Relaxed surfaces of Ga4Co3 (I-4m2)

Miller indices refer to the conventional cell with roughly a = 2.9 Å, c = 43.0 Å. A slab's termination, or an adsorbate's site, needn't be the most stable one. Unless it was free, the lattice is the bulk crystal's, which may come from another functional.

A (001) slab (12 Co and 16 Ga atoms), relaxed in r2SCAN with the first 14 atoms held:
28
Lattice="2.8641 0 0 0 5.5913 0 0 0 33.6919" pbc="T T F"
Ga 0 1.361 5.654
Ga 0 4.157 5.654
Ga 1.432 1.405 7.995
Ga 1.432 4.201 7.995
Co 0 0.008 9.476
Co 0 2.803 9.476
Ga 1.432 1.406 10.935
Ga 1.432 4.202 10.935
Co 0 0.009 12.381
Co 0 2.804 12.381
Ga 1.432 1.407 13.833
Ga 1.432 4.202 13.833
Co 0 0.009 15.281
Co 0 2.805 15.281
Ga 1.432 1.407 16.731
Ga 1.432 4.203 16.731
Co 0 0.009 18.181
Co 0 2.805 18.181
Ga 1.432 1.407 19.629
Ga 1.432 4.203 19.629
Co 0 0.01 21.078
Co 0 2.805 21.078
Ga 1.432 1.407 22.529
Ga 1.432 4.203 22.529
Co 0 0.01 24.024
Co 0 2.805 24.024
Ga 1.432 1.407 25.427
Ga 1.432 4.203 25.427

A (001) slab with C added as an adsorbate (1 C, 36 Co and 48 Ga atoms, net moment 0.2 μB), relaxed in r2SCAN with the first 42 atoms held:
85
Lattice="2.8641 5.5913 0 -5.7281 5.5913 0 0 0 33.6919" pbc="T T F"
Ga -1.432 1.407 5.765
Ga -4.296 4.203 5.765
Ga -1.432 4.203 5.765
Ga 1.432 4.203 5.765
Ga -4.296 6.999 5.765
Ga -1.432 6.999 5.765
Co 0 0.01 7.168
Co -2.864 2.805 7.168
Co 0 2.805 7.168
Co -2.864 5.601 7.168
Co 0 5.601 7.168
Co -2.864 8.397 7.168
Ga -1.432 1.407 8.663
Ga -4.296 4.203 8.663
Ga -1.432 4.203 8.663
Ga 1.432 4.203 8.663
Ga -4.296 6.999 8.663
Ga -1.432 6.999 8.663
Co 0 0.01 10.114
Co -2.864 2.805 10.114
Co 0 2.805 10.114
Co -2.864 5.601 10.114
Co 0 5.601 10.114
Co -2.864 8.397 10.114
Ga -1.432 1.407 11.563
Ga -4.296 4.203 11.563
Ga -1.432 4.203 11.563
Ga 1.432 4.203 11.563
Ga -4.296 6.999 11.563
Ga -1.432 6.999 11.563
Co 0 0.009 13.011
Co -2.864 2.805 13.011
Co 0 2.805 13.011
Co -2.864 5.601 13.011
Co 0 5.601 13.011
Co -2.864 8.396 13.011
Ga -1.432 1.407 14.461
Ga -4.296 4.203 14.461
Ga -1.432 4.203 14.461
Ga 1.432 4.203 14.461
Ga -4.296 6.999 14.461
Ga -1.432 6.999 14.461
Co -0.001 0.009 15.91
Co -2.864 2.805 15.912
Co 0 2.805 15.907
Co -2.865 5.601 15.907
Co 0.001 5.6 15.907
Co -2.864 8.397 15.91
Ga -1.431 1.408 17.359
Ga -4.298 4.203 17.36
Ga -1.432 4.204 17.357
Ga 1.432 4.203 17.358
Ga -4.299 6.998 17.358
Ga -1.432 6.998 17.357
Co -0.006 0.013 18.81
Co -2.861 2.8 18.794
Co 0.004 2.808 18.808
Co -2.865 5.604 18.798
Co 0.005 5.597 18.809
Co -2.872 8.395 18.808
Ga -4.31 4.212 20.238
Ga -1.419 4.202 20.249
Ga -1.432 6.989 20.248
Ga -1.424 1.401 20.271
Ga 1.429 4.207 20.273
Ga -4.308 7.007 20.266
Co -0.015 8.394 21.6
Co -2.857 5.604 21.665
Co 2.856 5.599 21.721
Co -2.854 8.395 21.713
Co 0.007 2.831 21.761
Co -0.015 5.589 21.77
Ga -4.227 4.201 23.129
Ga -1.464 1.451 23.174
Ga -1.517 4.178 23.171
Ga 1.49 4.234 23.234
Ga -4.274 6.922 23.159
Ga -1.421 7.027 23.207
C 1.568 4.145 25.269
Ga 0.87 2.277 25.404
Ga -2.251 9.358 25.611
Ga -1.593 2.518 25.694
Ga -2.775 4.682 25.728
Ga 0.579 5.726 25.693
Ga -1.663 6.932 25.808

A (001) slab (36 Co and 48 Ga atoms), relaxed in r2SCAN with the first 42 atoms held:
84
Lattice="2.8641 5.5913 0 -5.7281 5.5913 0 0 0 33.6919" pbc="T T F"
Ga -1.432 1.407 5.765
Ga -4.296 4.203 5.765
Ga -1.432 4.203 5.765
Ga 1.432 4.203 5.765
Ga -4.296 6.999 5.765
Ga -1.432 6.999 5.765
Co 0 0.01 7.168
Co -2.864 2.805 7.168
Co 0 2.805 7.168
Co -2.864 5.601 7.168
Co 0 5.601 7.168
Co -2.864 8.397 7.168
Ga -1.432 1.407 8.663
Ga -4.296 4.203 8.663
Ga -1.432 4.203 8.663
Ga 1.432 4.203 8.663
Ga -4.296 6.999 8.663
Ga -1.432 6.999 8.663
Co 0 0.01 10.114
Co -2.864 2.805 10.114
Co 0 2.805 10.114
Co -2.864 5.601 10.114
Co 0 5.601 10.114
Co -2.864 8.397 10.114
Ga -1.432 1.407 11.563
Ga -4.296 4.203 11.563
Ga -1.432 4.203 11.563
Ga 1.432 4.203 11.563
Ga -4.296 6.999 11.563
Ga -1.432 6.999 11.563
Co 0 0.009 13.011
Co -2.864 2.805 13.011
Co 0 2.805 13.011
Co -2.864 5.601 13.011
Co 0 5.601 13.011
Co -2.864 8.396 13.011
Ga -1.432 1.407 14.461
Ga -4.296 4.203 14.461
Ga -1.432 4.203 14.461
Ga 1.432 4.203 14.461
Ga -4.296 6.999 14.461
Ga -1.432 6.999 14.461
Co 0 0.009 15.909
Co -2.863 2.804 15.911
Co -0.001 2.806 15.91
Co -2.864 5.601 15.909
Co 0 5.601 15.906
Co -2.864 8.396 15.908
Ga -1.43 1.405 17.361
Ga -4.294 4.201 17.358
Ga -1.434 4.205 17.36
Ga 1.432 4.204 17.359
Ga -4.298 7.001 17.358
Ga -1.432 6.998 17.358
Co -2.863 2.8 18.801
Co -0.001 2.809 18.803
Co -5.72 5.597 18.81
Co -2.87 5.607 18.808
Co -0.001 5.6 18.808
Co -2.864 8.396 18.805
Ga -1.42 1.394 20.257
Ga -4.286 4.197 20.258
Ga -1.446 4.212 20.256
Ga 1.437 4.207 20.259
Ga -4.301 7.009 20.265
Ga -1.44 6.995 20.258
Co -2.857 2.79 21.673
Co -0.022 2.824 21.691
Co -5.686 5.581 21.725
Co -2.887 5.618 21.736
Co -0.009 5.596 21.714
Co -2.86 8.403 21.723
Ga -1.415 1.399 23.165
Ga -4.242 4.183 23.216
Ga -1.462 4.189 23.205
Ga 1.421 4.216 23.154
Ga -4.338 7.026 23.203
Ga -1.408 7.003 23.168
Ga 1.155 5.32 25.512
Ga -4.168 8.394 25.495
Ga -1.739 8.459 25.513
Ga -1.285 5.986 25.59
Ga -0.742 1.96 25.717
Ga -2.387 3.858 25.757

A (001) slab with O added as an adsorbate (36 Co, 48 Ga and 1 O atoms, net moment 0.1 μB), relaxed in r2SCAN with the first 42 atoms held:
85
Lattice="2.8641 5.5913 0 -5.7281 5.5913 0 0 0 33.6919" pbc="T T F"
Ga -1.432 1.407 5.765
Ga -4.296 4.203 5.765
Ga -1.432 4.203 5.765
Ga 1.432 4.203 5.765
Ga -4.296 6.999 5.765
Ga -1.432 6.999 5.765
Co 0 0.01 7.168
Co -2.864 2.805 7.168
Co 0 2.805 7.168
Co -2.864 5.601 7.168
Co 0 5.601 7.168
Co -2.864 8.397 7.168
Ga -1.432 1.407 8.663
Ga -4.296 4.203 8.663
Ga -1.432 4.203 8.663
Ga 1.432 4.203 8.663
Ga -4.296 6.999 8.663
Ga -1.432 6.999 8.663
Co 0 0.01 10.114
Co -2.864 2.805 10.114
Co 0 2.805 10.114
Co -2.864 5.601 10.114
Co 0 5.601 10.114
Co -2.864 8.397 10.114
Ga -1.432 1.407 11.563
Ga -4.296 4.203 11.563
Ga -1.432 4.203 11.563
Ga 1.432 4.203 11.563
Ga -4.296 6.999 11.563
Ga -1.432 6.999 11.563
Co 0 0.009 13.011
Co -2.864 2.805 13.011
Co 0 2.805 13.011
Co -2.864 5.601 13.011
Co 0 5.601 13.011
Co -2.864 8.396 13.011
Ga -1.432 1.407 14.461
Ga -4.296 4.203 14.461
Ga -1.432 4.203 14.461
Ga 1.432 4.203 14.461
Ga -4.296 6.999 14.461
Ga -1.432 6.999 14.461
Co 0 0.009 15.908
Co -2.864 2.806 15.911
Co 0.001 2.803 15.91
Co -2.864 5.601 15.909
Co 0.001 5.601 15.911
Co -2.864 8.397 15.911
Ga -1.431 1.408 17.359
Ga -4.297 4.205 17.358
Ga -1.429 4.202 17.36
Ga 1.434 4.203 17.362
Ga -4.294 6.999 17.359
Ga -1.432 6.997 17.359
Co 0.006 0.013 18.812
Co -2.868 2.807 18.798
Co 0.008 2.799 18.805
Co -2.867 5.603 18.815
Co 0.004 5.601 18.802
Co -2.862 8.396 18.809
Ga -1.436 4.203 20.243
Ga -1.427 1.403 20.251
Ga -4.304 4.217 20.256
Ga 1.45 4.197 20.264
Ga -4.284 6.996 20.28
Ga -1.442 6.998 20.255
Co 0.005 5.59 21.647
Co -2.881 2.816 21.661
Co -0.009 2.796 21.675
Co -2.845 8.403 21.737
Co 0.007 0.018 21.775
Co -2.859 5.599 21.766
Ga -1.404 4.21 23.143
Ga -4.274 4.204 23.163
Ga 1.403 4.207 23.193
Ga -4.286 7.046 23.215
Ga -1.363 6.953 23.165
Ga 1.388 6.999 23.163
O -1.508 9.667 25.073
Ga -1.254 3.11 25.421
Ga -2.016 7.882 25.592
Ga 0.127 6.751 25.681
Ga 0.854 4.442 25.77
Ga -4.423 7.589 25.771
Ga -5.41 5.354 26.017

A (001) slab with O added as an adsorbate (36 Co, 48 Ga and 1 O atoms, net moment 0.1 μB), relaxed in r2SCAN with the first 42 atoms held:
85
Lattice="2.8641 5.5913 0 -5.7281 5.5913 0 0 0 33.6919" pbc="T T F"
Ga -1.432 1.407 5.765
Ga -4.296 4.203 5.765
Ga -1.432 4.203 5.765
Ga 1.432 4.203 5.765
Ga -4.296 6.999 5.765
Ga -1.432 6.999 5.765
Co 0 0.01 7.168
Co -2.864 2.805 7.168
Co 0 2.805 7.168
Co -2.864 5.601 7.168
Co 0 5.601 7.168
Co -2.864 8.397 7.168
Ga -1.432 1.407 8.663
Ga -4.296 4.203 8.663
Ga -1.432 4.203 8.663
Ga 1.432 4.203 8.663
Ga -4.296 6.999 8.663
Ga -1.432 6.999 8.663
Co 0 0.01 10.114
Co -2.864 2.805 10.114
Co 0 2.805 10.114
Co -2.864 5.601 10.114
Co 0 5.601 10.114
Co -2.864 8.397 10.114
Ga -1.432 1.407 11.563
Ga -4.296 4.203 11.563
Ga -1.432 4.203 11.563
Ga 1.432 4.203 11.563
Ga -4.296 6.999 11.563
Ga -1.432 6.999 11.563
Co 0 0.009 13.011
Co -2.864 2.805 13.011
Co 0 2.805 13.011
Co -2.864 5.601 13.011
Co 0 5.601 13.011
Co -2.864 8.396 13.011
Ga -1.432 1.407 14.461
Ga -4.296 4.203 14.461
Ga -1.432 4.203 14.461
Ga 1.432 4.203 14.461
Ga -4.296 6.999 14.461
Ga -1.432 6.999 14.461
Co -0.001 0.009 15.908
Co -2.865 2.805 15.91
Co -0.001 2.805 15.912
Co -2.865 5.602 15.91
Co -0.002 5.602 15.91
Co -2.865 8.398 15.906
Ga -1.433 1.406 17.36
Ga -4.297 4.204 17.358
Ga -1.435 4.205 17.36
Ga 1.43 4.205 17.359
Ga -4.298 7 17.359
Ga -1.436 7.001 17.359
Co 0.001 0.004 18.806
Co -2.87 2.807 18.8
Co 0 2.805 18.799
Co -2.87 5.608 18.806
Co -0.007 5.603 18.811
Co -2.867 8.402 18.811
Ga -1.44 4.215 20.245
Ga 1.428 6.985 20.247
Ga -4.299 4.204 20.271
Ga 1.431 4.202 20.269
Ga -4.294 7.005 20.266
Ga -1.439 7.015 20.267
Co -0.024 2.806 21.648
Co -2.84 2.804 21.676
Co -2.855 5.62 21.701
Co -0.017 5.602 21.725
Co 2.853 5.595 21.717
Co -2.86 8.412 21.787
Ga -1.457 1.429 23.173
Ga -4.235 4.23 23.172
Ga -1.435 4.198 23.181
Ga 1.358 4.183 23.194
Ga -4.359 7.011 23.16
Ga -1.417 6.966 23.209
Ga -1.24 8.186 25.403
Ga -0.558 1.099 25.536
Ga -2.721 4.634 25.586
Ga -0.554 3.57 25.708
Ga -3.798 6.794 25.704
Ga 1.78 4.331 25.775
O -2.943 8.388 26.283

A (001) slab (36 Co and 48 Ga atoms), relaxed in r2SCAN with the first 42 atoms held:
84
Lattice="2.8641 5.5913 0 -5.7281 5.5913 0 0 0 33.6919" pbc="T T F"
Ga -1.432 1.407 5.765
Ga -4.296 4.203 5.765
Ga -1.432 4.203 5.765
Ga 1.432 4.203 5.765
Ga -4.296 6.999 5.765
Ga -1.432 6.999 5.765
Co 0 0.01 7.168
Co -2.864 2.805 7.168
Co 0 2.805 7.168
Co -2.864 5.601 7.168
Co 0 5.601 7.168
Co -2.864 8.397 7.168
Ga -1.432 1.407 8.663
Ga -4.296 4.203 8.663
Ga -1.432 4.203 8.663
Ga 1.432 4.203 8.663
Ga -4.296 6.999 8.663
Ga -1.432 6.999 8.663
Co 0 0.01 10.114
Co -2.864 2.805 10.114
Co 0 2.805 10.114
Co -2.864 5.601 10.114
Co 0 5.601 10.114
Co -2.864 8.397 10.114
Ga -1.432 1.407 11.563
Ga -4.296 4.203 11.563
Ga -1.432 4.203 11.563
Ga 1.432 4.203 11.563
Ga -4.296 6.999 11.563
Ga -1.432 6.999 11.563
Co 0 0.009 13.011
Co -2.864 2.805 13.011
Co 0 2.805 13.011
Co -2.864 5.601 13.011
Co 0 5.601 13.011
Co -2.864 8.396 13.011
Ga -1.432 1.407 14.461
Ga -4.296 4.203 14.461
Ga -1.432 4.203 14.461
Ga 1.432 4.203 14.461
Ga -4.296 6.999 14.461
Ga -1.432 6.999 14.461
Co -0.001 0.009 15.91
Co -2.864 2.805 15.909
Co 0.001 2.804 15.907
Co -2.864 5.601 15.908
Co 0.001 5.6 15.91
Co -2.864 8.396 15.911
Ga -1.431 1.406 17.36
Ga -4.295 4.204 17.359
Ga -1.431 4.202 17.358
Ga 1.432 4.204 17.361
Ga -4.296 6.997 17.359
Ga -1.432 6.997 17.359
Co 0.003 0.009 18.808
Co -2.863 2.807 18.799
Co 0.003 2.804 18.809
Co -2.862 5.6 18.813
Co -0.005 5.599 18.806
Co -2.864 8.394 18.8
Ga -1.428 1.414 20.252
Ga -4.286 4.201 20.256
Ga -1.432 4.195 20.265
Ga 1.428 4.195 20.26
Ga -4.287 7.001 20.266
Ga -1.439 6.999 20.258
Co -2.872 2.813 21.692
Co -5.709 5.587 21.661
Co -0.015 5.608 21.673
Co -2.853 8.391 21.685
Co 0.017 2.804 21.763
Co -2.86 5.599 21.768
Ga 1.404 6.935 23.106
Ga -1.446 4.244 23.18
Ga 1.484 4.237 23.18
Ga -4.306 6.963 23.21
Ga -1.419 7.023 23.218
Ga -1.452 9.77 23.227
Ga -0.393 2.887 25.045
Ga -1.456 8.049 25.65
Ga 0.635 6.655 25.705
Ga 1.593 4.342 25.817
Ga -3.854 7.258 25.781
Ga -4.52 4.918 25.876

A (001) slab with C added as an adsorbate (1 C, 36 Co and 48 Ga atoms, net moment 0.1 μB), relaxed in r2SCAN with the first 42 atoms held:
85
Lattice="2.8641 5.5913 0 -5.7281 5.5913 0 0 0 33.6919" pbc="T T F"
Ga -1.432 1.407 5.765
Ga -4.296 4.203 5.765
Ga -1.432 4.203 5.765
Ga 1.432 4.203 5.765
Ga -4.296 6.999 5.765
Ga -1.432 6.999 5.765
Co 0 0.01 7.168
Co -2.864 2.805 7.168
Co 0 2.805 7.168
Co -2.864 5.601 7.168
Co 0 5.601 7.168
Co -2.864 8.397 7.168
Ga -1.432 1.407 8.663
Ga -4.296 4.203 8.663
Ga -1.432 4.203 8.663
Ga 1.432 4.203 8.663
Ga -4.296 6.999 8.663
Ga -1.432 6.999 8.663
Co 0 0.01 10.114
Co -2.864 2.805 10.114
Co 0 2.805 10.114
Co -2.864 5.601 10.114
Co 0 5.601 10.114
Co -2.864 8.397 10.114
Ga -1.432 1.407 11.563
Ga -4.296 4.203 11.563
Ga -1.432 4.203 11.563
Ga 1.432 4.203 11.563
Ga -4.296 6.999 11.563
Ga -1.432 6.999 11.563
Co 0 0.009 13.011
Co -2.864 2.805 13.011
Co 0 2.805 13.011
Co -2.864 5.601 13.011
Co 0 5.601 13.011
Co -2.864 8.396 13.011
Ga -1.432 1.407 14.461
Ga -4.296 4.203 14.461
Ga -1.432 4.203 14.461
Ga 1.432 4.203 14.461
Ga -4.296 6.999 14.461
Ga -1.432 6.999 14.461
Co -0.001 0.009 15.911
Co -2.865 2.805 15.907
Co 0.001 2.805 15.906
Co -2.863 5.601 15.91
Co 0 5.601 15.913
Co -2.865 8.396 15.912
Ga -1.433 1.408 17.36
Ga -4.297 4.205 17.359
Ga -1.431 4.201 17.359
Ga 1.43 4.203 17.36
Ga -4.297 6.995 17.361
Ga -1.433 6.998 17.361
Co -0.006 0.006 18.804
Co -2.869 2.806 18.806
Co 0.004 2.806 18.807
Co -2.857 5.601 18.81
Co -0.004 5.599 18.816
Co -2.866 8.396 18.812
Ga -1.444 1.424 20.251
Ga -4.29 4.196 20.254
Ga -1.431 4.187 20.262
Ga 1.423 4.189 20.268
Ga -4.29 7.001 20.257
Ga -1.429 7.013 20.264
Co 2.846 5.589 21.626
Co 0.029 2.803 21.746
Co -2.826 5.621 21.69
Co -0.015 5.602 21.723
Co -2.869 8.384 21.764
Co -0.032 8.398 21.755
Ga -1.444 4.21 23.128
Ga -4.353 4.277 23.11
Ga 1.453 6.943 23.079
Ga -4.286 6.937 23.182
Ga 1.438 4.218 23.262
Ga -1.44 6.997 23.275
Ga -0.205 2.569 25.123
Ga -2.94 3.348 25.193
C -1.15 7.215 25.303
Ga -4.506 5.412 25.567
Ga 1.851 4.19 25.878
Ga 0.016 5.775 25.851
Ga -3.006 7.37 26.019

A (001) slab with O added as an adsorbate (36 Co, 48 Ga and 1 O atoms), relaxed in r2SCAN with the first 42 atoms held:
85
Lattice="2.8641 5.5913 0 -5.7281 5.5913 0 0 0 33.6919" pbc="T T F"
Ga -1.432 1.407 5.765
Ga -4.296 4.203 5.765
Ga -1.432 4.203 5.765
Ga 1.432 4.203 5.765
Ga -4.296 6.999 5.765
Ga -1.432 6.999 5.765
Co 0 0.01 7.168
Co -2.864 2.805 7.168
Co 0 2.805 7.168
Co -2.864 5.601 7.168
Co 0 5.601 7.168
Co -2.864 8.397 7.168
Ga -1.432 1.407 8.663
Ga -4.296 4.203 8.663
Ga -1.432 4.203 8.663
Ga 1.432 4.203 8.663
Ga -4.296 6.999 8.663
Ga -1.432 6.999 8.663
Co 0 0.01 10.114
Co -2.864 2.805 10.114
Co 0 2.805 10.114
Co -2.864 5.601 10.114
Co 0 5.601 10.114
Co -2.864 8.397 10.114
Ga -1.432 1.407 11.563
Ga -4.296 4.203 11.563
Ga -1.432 4.203 11.563
Ga 1.432 4.203 11.563
Ga -4.296 6.999 11.563
Ga -1.432 6.999 11.563
Co 0 0.009 13.011
Co -2.864 2.805 13.011
Co 0 2.805 13.011
Co -2.864 5.601 13.011
Co 0 5.601 13.011
Co -2.864 8.396 13.011
Ga -1.432 1.407 14.461
Ga -4.296 4.203 14.461
Ga -1.432 4.203 14.461
Ga 1.432 4.203 14.461
Ga -4.296 6.999 14.461
Ga -1.432 6.999 14.461
Co 0 0.01 15.909
Co -2.864 2.805 15.91
Co 0 2.804 15.909
Co -2.863 5.601 15.908
Co 0 5.6 15.909
Co -2.864 8.396 15.911
Ga -1.432 1.407 17.36
Ga -4.296 4.202 17.358
Ga -1.431 4.203 17.358
Ga 1.432 4.203 17.358
Ga -4.296 6.997 17.358
Ga -1.432 6.999 17.36
Co 0.002 0.009 18.811
Co -2.861 2.808 18.8
Co 0.002 2.805 18.808
Co -2.866 5.599 18.808
Co 0.001 5.599 18.803
Co -2.868 8.396 18.803
Ga -1.419 1.405 20.256
Ga -4.301 4.206 20.26
Ga -1.429 4.206 20.258
Ga 1.433 4.204 20.261
Ga -4.3 6.992 20.254
Ga -1.441 6.998 20.251
Co -2.855 2.81 21.648
Co 0.011 2.803 21.743
Co -5.723 5.596 21.748
Co -2.873 5.6 21.749
Co -0.009 5.608 21.675
Co -2.878 8.386 21.689
Ga -1.417 4.225 23.181
Ga 1.446 4.245 23.179
Ga -4.286 6.969 23.155
Ga -1.384 7.036 23.179
Ga 1.386 6.994 23.157
Ga -1.437 9.741 23.178
O -4.274 7.041 25.089
Ga 0.587 3.178 25.448
Ga -1.331 8.807 25.626
Ga -1.85 4.245 25.698
Ga -2.477 6.648 25.744
Ga 1.112 7.254 25.679
Ga 2.408 4.98 25.988

A (001) slab with O added as an adsorbate (36 Co, 48 Ga and 1 O atoms, net moment 0.2 μB), relaxed in r2SCAN with the first 42 atoms held:
85
Lattice="2.8641 5.5913 0 -5.7281 5.5913 0 0 0 33.6919" pbc="T T F"
Ga 0 1.361 5.654
Ga -2.864 4.157 5.654
Ga 0 4.157 5.654
Ga -2.864 6.952 5.654
Ga 0 6.952 5.654
Ga -2.864 9.748 5.654
Ga -1.432 1.405 7.995
Ga -4.296 4.201 7.995
Ga -1.432 4.201 7.995
Ga 1.432 4.201 7.995
Ga -4.296 6.996 7.995
Ga -1.432 6.996 7.995
Co 0 0.008 9.476
Co -2.864 2.803 9.476
Co 0 2.803 9.476
Co -2.864 5.599 9.476
Co 0 5.599 9.476
Co -2.864 8.395 9.476
Ga -1.432 1.406 10.935
Ga -4.296 4.202 10.935
Ga -1.432 4.202 10.935
Ga 1.432 4.202 10.935
Ga -4.296 6.998 10.935
Ga -1.432 6.998 10.935
Co 0 0.009 12.381
Co -2.864 2.804 12.381
Co 0 2.804 12.381
Co -2.864 5.6 12.381
Co 0 5.6 12.381
Co -2.864 8.396 12.381
Ga -1.432 1.407 13.833
Ga -4.296 4.202 13.833
Ga -1.432 4.202 13.833
Ga 1.432 4.202 13.833
Ga -4.296 6.998 13.833
Ga -1.432 6.998 13.833
Co 0 0.009 15.281
Co -2.864 2.805 15.281
Co 0 2.805 15.281
Co -2.864 5.6 15.281
Co 0 5.6 15.281
Co -2.864 8.396 15.281
Ga -1.432 1.407 16.73
Ga -4.296 4.203 16.73
Ga -1.432 4.203 16.729
Ga 1.432 4.203 16.73
Ga -4.296 6.998 16.729
Ga -1.432 6.998 16.73
Co 0 0.009 18.18
Co -2.864 2.805 18.179
Co 0 2.805 18.178
Co -2.864 5.601 18.179
Co 0 5.601 18.18
Co -2.864 8.396 18.179
Ga -1.432 1.405 19.63
Ga -4.297 4.203 19.631
Ga -1.432 4.206 19.628
Ga 1.432 4.205 19.63
Ga -4.297 6.996 19.628
Ga -1.432 6.998 19.631
Co -0.003 0.011 21.077
Co -2.857 2.805 21.085
Co 0 2.805 21.083
Co -2.864 5.601 21.076
Co 0.003 5.599 21.078
Co -2.871 8.397 21.085
Ga -1.424 1.429 22.547
Ga -1.423 4.173 22.537
Ga 1.424 4.182 22.547
Ga -4.305 7.028 22.537
Ga -1.431 7.026 22.528
Ga -1.433 9.767 22.528
Co 0.001 0.009 23.921
Co -2.864 5.601 23.91
Co -0.001 5.601 23.923
Co -2.838 2.782 24.125
Co -2.89 8.419 24.125
Co 0 2.805 24.19
Ga -4.288 4.259 25.365
Ga -1.439 4.272 25.393
Ga -4.289 6.929 25.393
Ga -1.441 6.943 25.365
Ga 1.425 4.257 25.53
Ga 1.44 6.945 25.529
O 1.433 5.602 26.792

A (001) slab (36 Co and 48 Ga atoms, net moment 0.1 μB), relaxed in r2SCAN with the first 42 atoms held:
84
Lattice="2.8641 5.5913 0 -5.7281 5.5913 0 0 0 33.6919" pbc="T T F"
Ga -1.432 1.407 5.765
Ga -4.296 4.203 5.765
Ga -1.432 4.203 5.765
Ga 1.432 4.203 5.765
Ga -4.296 6.999 5.765
Ga -1.432 6.999 5.765
Co 0 0.01 7.168
Co -2.864 2.805 7.168
Co 0 2.805 7.168
Co -2.864 5.601 7.168
Co 0 5.601 7.168
Co -2.864 8.397 7.168
Ga -1.432 1.407 8.663
Ga -4.296 4.203 8.663
Ga -1.432 4.203 8.663
Ga 1.432 4.203 8.663
Ga -4.296 6.999 8.663
Ga -1.432 6.999 8.663
Co 0 0.01 10.114
Co -2.864 2.805 10.114
Co 0 2.805 10.114
Co -2.864 5.601 10.114
Co 0 5.601 10.114
Co -2.864 8.397 10.114
Ga -1.432 1.407 11.563
Ga -4.296 4.203 11.563
Ga -1.432 4.203 11.563
Ga 1.432 4.203 11.563
Ga -4.296 6.999 11.563
Ga -1.432 6.999 11.563
Co 0 0.009 13.011
Co -2.864 2.805 13.011
Co 0 2.805 13.011
Co -2.864 5.601 13.011
Co 0 5.601 13.011
Co -2.864 8.396 13.011
Ga -1.432 1.407 14.461
Ga -4.296 4.203 14.461
Ga -1.432 4.203 14.461
Ga 1.432 4.203 14.461
Ga -4.296 6.999 14.461
Ga -1.432 6.999 14.461
Co 0 0.01 15.91
Co -2.864 2.805 15.909
Co 0.001 2.804 15.905
Co -2.864 5.6 15.906
Co 0.001 5.601 15.91
Co -2.864 8.396 15.91
Ga -1.431 1.409 17.36
Ga -4.297 4.203 17.357
Ga -1.43 4.204 17.358
Ga 1.433 4.204 17.358
Ga -4.296 6.997 17.357
Ga -1.431 6.997 17.358
Co 0.002 0.012 18.807
Co -2.862 2.808 18.797
Co 0.006 2.805 18.808
Co -2.867 5.6 18.805
Co 0.005 5.598 18.806
Co -2.869 8.396 18.799
Ga -1.44 6.995 20.243
Ga -1.416 1.415 20.26
Ga -4.3 4.207 20.254
Ga -1.429 4.198 20.259
Ga 1.438 4.194 20.267
Ga -4.3 7.007 20.272
Co -5.715 5.605 21.709
Co -2.871 5.614 21.73
Co 0.009 5.594 21.661
Co -2.86 8.39 21.696
Co -0.009 8.393 21.651
Co 0.005 2.809 21.788
Ga -1.361 7.006 23.15
Ga -1.462 4.231 23.154
Ga 1.468 4.23 23.213
Ga 1.404 6.946 23.182
Ga -4.294 6.997 23.25
Ga -1.457 9.77 23.18
Ga -0.337 2.77 25.171
Ga -2.787 6.703 25.425
Ga -2.781 4.195 25.466
Ga -0.059 7.16 25.561
Ga -2.501 9.247 25.624
Ga 1.046 4.891 25.813
